Relaxed crystal structures

Bi2Se2Cl7 (P4/n), relaxed in r2SCAN+D4:
{"group": "P4/n", "origin": 2, "cell": {"a": 10.828, "c": 9.935}, "sites": [["Bi", "8g", 0.0195, 0.6426, 0.1549], ["Se", "8g", 0.1196, 0.3259, 0.4089], ["Cl", "2a", 0.25, 0.75, 0], ["Cl", "2c", 0.25, 0.25, 0.8114], ["Cl", "8g", 0.021, 0.8831, 0.2812], ["Cl", "8g", 0.0518, 0.1415, 0.0642], ["Cl", "8g", 0.1107, 0.8465, 0.6325]]}

BiSeBr (Pnma), relaxed in r2SCAN+D4:
{"group": "Pnma", "cell": {"a": 8.289, "b": 4.12, "c": 10.658}, "sites": [["Bi", "4c", 0.1272, 0.25, 0.1326], ["Se", "4c", 0.3174, 0.25, 0.4542], ["Br", "4c", 0.0229, 0.25, 0.6907]]}

Bi2GeSe4 (Cm), relaxed in r2SCAN+D4:
{"group": "Cm", "cell": {"a": 7.163, "b": 4.1, "c": 13.3, "beta": 100.16}, "sites": [["Ge", "2a", 0.025, 0, 0], ["Se", "2a", 0.6974, 0, 0.1206], ["Se", "2a", 0.2844, 0, 0.8791], ["Bi", "2a", 0.4281, 0, 0.2709], ["Bi", "2a", 0.5804, 0, 0.7289], ["Se", "2a", 0.1248, 0, 0.3905], ["Se", "2a", 0.8641, 0, 0.6094]]}

Bi2Ge4Se7 (Cm), relaxed in r2SCAN+D4:
{"group": "Cm", "cell": {"a": 7.238, "b": 4.032, "c": 22.78, "beta": 94.99}, "sites": [["Se", "2a", 0, 0, 0], ["Ge", "2a", 0.7428, 0, 0.071], ["Ge", "2a", 0.3608, 0, 0.931], ["Se", "2a", 0.3799, 0, 0.1401], ["Se", "2a", 0.6168, 0, 0.86], ["Ge", "2a", 0.1173, 0, 0.2112], ["Ge", "2a", 0.9722, 0, 0.7905], ["Se", "2a", 0.7553, 0, 0.2801], ["Se", "2a", 0.2332, 0, 0.7202], ["Bi", "2a", 0.4711, 0, 0.368], ["Bi", "2a", 0.5554, 0, 0.6336], ["Se", "2a", 0.1451, 0, 0.4371], ["Se", "2a", 0.8521, 0, 0.5643]]}

Bi2Ge4Te5Se2 (Cm), relaxed in r2SCAN+D4:
{"group": "Cm", "cell": {"a": 7.573, "b": 4.216, "c": 23.896, "beta": 95.02}, "sites": [["Te", "2a", 0, 0, 0], ["Ge", "2a", 0.7393, 0, 0.0741], ["Ge", "2a", 0.3563, 0, 0.9286], ["Te", "2a", 0.3804, 0, 0.1461], ["Te", "2a", 0.6144, 0, 0.854], ["Ge", "2a", 0.1127, 0, 0.2191], ["Ge", "2a", 0.9693, 0, 0.7832], ["Se", "2a", 0.7429, 0, 0.2815], ["Se", "2a", 0.2209, 0, 0.7185], ["Bi", "2a", 0.4579, 0, 0.3612], ["Bi", "2a", 0.5485, 0, 0.6406], ["Te", "2a", 0.1342, 0, 0.4352], ["Te", "2a", 0.8429, 0, 0.5664]]}

AgBiGe2Se4 (Cm), relaxed in r2SCAN+D4:
{"group": "Cm", "cell": {"a": 13.575, "b": 4.054, "c": 7.056, "beta": 99.01}, "sites": [["Ag", "2a", 0.0112, 0, 0.0037], ["Bi", "2a", 0.5168, 0, 0.4878], ["Se", "2a", 0.1356, 0, 0.3461], ["Se", "2a", 0.6281, 0, 0.8515], ["Ge", "2a", 0.2516, 0, 0.7552], ["Ge", "2a", 0.7751, 0, 0.2474], ["Se", "2a", 0.3738, 0, 0.0876], ["Se", "2a", 0.8742, 0, 0.5948]]}

Bi2Ge3Se6 (Cm), relaxed in r2SCAN+D4:
{"group": "Cm", "cell": {"a": 7.226, "b": 4.046, "c": 20.001, "beta": 103.07}, "sites": [["Ge", "2a", 0.051, 0, 0.001], ["Se", "2a", 0.7199, 0, 0.0816], ["Se", "2a", 0.2768, 0, 0.9186], ["Ge", "2a", 0.4884, 0, 0.1641], ["Ge", "2a", 0.6011, 0, 0.8375], ["Se", "2a", 0.1579, 0, 0.2445], ["Se", "2a", 0.8315, 0, 0.7559], ["Bi", "2a", 0.9121, 0, 0.3464], ["Bi", "2a", 0.115, 0, 0.6551], ["Se", "2a", 0.6174, 0, 0.4269], ["Se", "2a", 0.3809, 0, 0.5745]]}

Bi2Ge4Se5S2 (Cm), relaxed in r2SCAN+D4:
{"group": "Cm", "cell": {"a": 7.185, "b": 3.991, "c": 22.473, "beta": 94.88}, "sites": [["Se", "2a", 0, 0, 0], ["Ge", "2a", 0.7419, 0, 0.0727], ["Ge", "2a", 0.3599, 0, 0.9293], ["Se", "2a", 0.3808, 0, 0.1435], ["Se", "2a", 0.6169, 0, 0.8566], ["Ge", "2a", 0.1182, 0, 0.216], ["Ge", "2a", 0.9766, 0, 0.7859], ["S", "2a", 0.7476, 0, 0.2809], ["S", "2a", 0.2235, 0, 0.7188], ["Bi", "2a", 0.4621, 0, 0.3644], ["Bi", "2a", 0.5488, 0, 0.6368], ["Se", "2a", 0.1376, 0, 0.4353], ["Se", "2a", 0.8456, 0, 0.5657]]}

Bi2Ge4Se7 (Cm), relaxed in r2SCAN+D4:
{"group": "Cm", "cell": {"a": 7.245, "b": 4.031, "c": 45.472, "beta": 94.93}, "sites": [["Se", "2a", 0, 0, 0], ["Ge", "2a", 0.7437, 0, 0.0356], ["Ge", "2a", 0.3617, 0, 0.9655], ["Se", "2a", 0.3819, 0, 0.0701], ["Se", "2a", 0.6181, 0, 0.9299], ["Ge", "2a", 0.1255, 0, 0.1057], ["Ge", "2a", 0.9796, 0, 0.8954], ["Se", "2a", 0.7634, 0, 0.1402], ["Se", "2a", 0.236, 0, 0.8599], ["Ge", "2a", 0.5061, 0, 0.1758], ["Ge", "2a", 0.5968, 0, 0.8253], ["Se", "2a", 0.1427, 0, 0.2103], ["Se", "2a", 0.8531, 0, 0.7898], ["Ge", "2a", 0.8798, 0, 0.246], ["Ge", "2a", 0.2086, 0, 0.755], ["Se", "2a", 0.5175, 0, 0.2805], ["Se", "2a", 0.4699, 0, 0.7198], ["Bi", "2a", 0.2327, 0, 0.3245], ["Bi", "2a", 0.7921, 0, 0.6765], ["Se", "2a", 0.9068, 0, 0.3591], ["Se", "2a", 0.0891, 0, 0.6418], ["Se", "2a", 0.6019, 0, 0.4228], ["Se", "2a", 0.3707, 0, 0.5783], ["Bi", "2a", 0.2913, 0, 0.4575], ["Bi", "2a", 0.6827, 0, 0.5437], ["Se", "2a", -0.0142, 0, 0.5004]]}

Bi2Ge3Se6 (Cm), relaxed in r2SCAN+D4:
{"group": "Cm", "cell": {"a": 7.234, "b": 4.045, "c": 38.96, "beta": 92.56}, "sites": [["Se", "2a", 0, 0, 0], ["Ge", "2a", 0.7335, 0, 0.0413], ["Ge", "2a", 0.3709, 0, 0.9598], ["Se", "2a", 0.3622, 0, 0.0815], ["Se", "2a", 0.6373, 0, 0.9185], ["Ge", "2a", 0.0948, 0, 0.1228], ["Ge", "2a", 0.0074, 0, 0.8783], ["Se", "2a", 0.7221, 0, 0.163], ["Se", "2a", 0.2737, 0, 0.8371], ["Ge", "2a", 0.4492, 0, 0.2044], ["Ge", "2a", 0.6385, 0, 0.7965], ["Se", "2a", 0.0777, 0, 0.2446], ["Se", "2a", 0.9099, 0, 0.7557], ["Bi", "2a", 0.7804, 0, 0.2957], ["Bi", "2a", 0.2438, 0, 0.7052], ["Se", "2a", 0.4452, 0, 0.3359], ["Se", "2a", 0.5505, 0, 0.6649], ["Se", "2a", 0.1234, 0, 0.4101], ["Se", "2a", 0.8493, 0, 0.5909], ["Bi", "2a", 0.8033, 0, 0.4505], ["Bi", "2a", 0.1707, 0, 0.5507], ["Se", "2a", 0.486, 0, 0.5004]]}

Bi2Ge3Se6 (P21), relaxed in r2SCAN+D4:
{"group": "P2_1", "cell": {"a": 7.599, "b": 4.159, "c": 18.772, "beta": 94.75}, "sites": [["Ge", "2a", 0.2313, 0.06, 0.0108], ["Se", "2a", 0.9666, 0.0593, 0.0857], ["Se", "2a", 0.4005, 0.5606, 0.0809], ["Bi", "2a", 0.622, 0.0586, 0.185], ["Bi", "2a", 0.1371, 0.5611, 0.1838], ["Se", "2a", 0.3338, 0.059, 0.2646], ["Se", "2a", 0.798, 0.5606, 0.2616], ["Ge", "2a", 0.1387, 0.1065, 0.5634], ["Ge", "2a", 0.6391, 0.1122, 0.5697], ["Se", "2a", 0.1076, 0.0281, 0.4273], ["Se", "2a", 0.6137, 0.029, 0.4352]]}

Bi2Ge4Se7 (R-3m), relaxed in r2SCAN+D4:
{"group": "R-3m", "cell": {"a": 3.911, "c": 77.726}, "sites": [["Se", "3a", 0, 0, 0], ["Bi", "6c", 0, 0, 0.6928], ["Se", "6c", 0, 0, 0.3809], ["Se", "6c", 0, 0, 0.087], ["Ge", "6c", 0, 0, 0.7701], ["Ge", "6c", 0, 0, 0.4638], ["Se", "6c", 0, 0, 0.147]]}

Bi2Ge4Se7 (P-3), relaxed in r2SCAN+D4:
{"group": "P-3", "cell": {"a": 7.403, "c": 43.509}, "sites": [["Ge", "6g", 0.1667, 0.3333, 0.0223], ["Ge", "2d", "2/3", "1/3", 0.0224], ["Se", "6g", 0.5, 0, 0.0534], ["Se", "2c", 0, 0, 0.0534], ["Se", "6g", 0.3328, 0.1664, 0.1285], ["Se", "2d", "1/3", "2/3", 0.1286], ["Ge", "6g", 0.1665, 0.333, 0.1597], ["Ge", "2d", "2/3", "1/3", 0.1596], ["Ge", "6g", 0.5008, 0.0017, 0.2043], ["Ge", "2c", 0, 0, 0.2049], ["Se", "6g", 0.3334, 0.1667, 0.2358], ["Se", "2d", "1/3", "2/3", 0.2346], ["Se", "2c", 0, 0, 0.3133], ["Se", "2d", "1/3", "2/3", 0.3145], ["Se", "2d", "2/3", "1/3", 0.3132], ["Bi", "6g", 0.3334, 0.0014, 0.3479], ["Se", "6g", 0.6665, -0.0003, 0.3907], ["Bi", "2c", 0, 0, 0.4342], ["Bi", "2d", "1/3", "2/3", 0.4341], ["Bi", "2d", "2/3", "1/3", 0.4342], ["Se", "6g", 0.3334, 0, 0.4681]]}
